Relaxed point defects in YTe2Li (P3m1)

Each is one defect in a periodic cell, named by the atoms that it adds and removes. Nearby atoms may have rearranged, and its site needn't be the most stable one. Unless it was free, the lattice is the bulk crystal's, which may come from another functional.

One interstitial H atom (HLi12Te24Y12, charge +1), loosely relaxed in r2SCAN+rVV10:
49
Lattice="8.7594 0 -7.4588 -4.3797 7.5859 -7.4588 4.3797 7.5859 7.4588" pbc="T T T"
Li 6.553 6.349 -10.566
Li 2.142 6.333 -10.55
Li 4.394 10.102 -10.41
Te 4.361 5.071 -9.374
Te 2.184 8.846 -9.305
Te 6.58 8.837 -9.309
Y 6.532 3.864 -7.627
Y 2.213 3.789 -7.453
Y -0.004 7.567 -7.452
Y 4.381 7.582 -7.44
Y 6.571 11.346 -7.43
Y 2.172 11.361 -7.416
Te 4.488 2.533 -5.797
Te -2.197 6.306 -5.797
Te 2.192 6.31 -5.79
Te 6.59 6.26 -5.817
Te -0.113 10.111 -5.801
Te 4.366 10.093 -5.765
Te 8.772 10.088 -5.778
Te 6.592 13.896 -5.792
Te 8.78 2.405 -5.702
H 7.011 2.518 -5.711
Li 0.002 2.493 -3.092
Li 4.374 2.507 -3.076
Li 2.228 6.344 -3.098
Li 6.603 6.331 -3.101
Li 10.946 6.286 -3.096
Li 0.02 10.05 -3.098
Li 4.403 10.099 -3.06
Li 8.762 10.086 -3.085
Li 2.206 13.868 -3.073
Te 2.181 1.249 -1.864
Te 0.01 5.061 -1.92
Te 4.402 5.055 -1.888
Te 2.21 8.837 -1.855
Te 10.969 8.833 -1.859
Te 0.005 12.575 -1.892
Te 8.754 5.04 -1.838
Te 6.593 8.839 -1.839
Te 4.396 12.621 -1.839
Y 2.218 3.845 -0.116
Y 0.008 15.039 -0.081
Y 0.017 7.584 0.004
Y 4.397 7.58 0.018
Y 8.77 7.553 0.007
Y 2.209 11.342 0.018
Te 2.189 6.274 1.654
Te 6.583 6.313 1.688
Te 4.425 10.104 1.68

One interstitial H atom (HLi12Te24Y12, atomic moments summing to 0.6 μB), loosely relaxed in r2SCAN+rVV10:
49
Lattice="8.7594 0 -7.4588 -4.3797 7.5859 -7.4588 4.3797 7.5859 7.4588" pbc="T T T"
Li 2.182 6.304 -10.537
Li 6.562 6.323 -10.55
Li 4.396 10.097 -10.473
Te 4.393 5.053 -9.344
Te 2.196 8.837 -9.324
Te 6.579 8.838 -9.314
Y 2.234 3.778 -7.469
Y 6.599 3.759 -7.474
Y 0.006 7.575 -7.459
Y 4.393 7.565 -7.449
Y 2.17 11.352 -7.442
Y 6.574 11.356 -7.439
Te 8.871 2.43 -5.751
Te 4.34 2.489 -5.78
Te -2.185 6.293 -5.797
Te 2.196 6.306 -5.794
Te 6.591 6.287 -5.791
Te -0.041 10.107 -5.808
Te 4.378 10.094 -5.786
Te 8.772 10.098 -5.789
Te 6.587 13.891 -5.791
H 6.865 2.789 -5.697
Li 0 2.507 -3.104
Li 4.378 2.515 -3.069
Li 2.228 6.318 -3.089
Li 6.582 6.303 -3.081
Li 10.951 6.28 -3.088
Li 0.014 10.059 -3.105
Li 4.401 10.106 -3.077
Li 8.773 10.098 -3.085
Li 2.202 13.863 -3.078
Te 2.187 1.24 -1.887
Te 4.388 5.045 -1.862
Te 8.764 5.033 -1.852
Te 0.011 5.062 -1.915
Te 2.211 8.836 -1.87
Te 6.589 8.832 -1.871
Te 10.966 8.82 -1.875
Te 0.006 12.586 -1.881
Te 4.393 12.627 -1.853
Y 0.014 15.101 -0.051
Y 2.148 3.784 -0.047
Y 0.016 7.572 0
Y 4.391 7.577 0.008
Y 8.765 7.563 -0.001
Y 2.221 11.344 0.007
Te 2.196 6.283 1.662
Te 6.575 6.296 1.677
Te 4.409 10.102 1.658
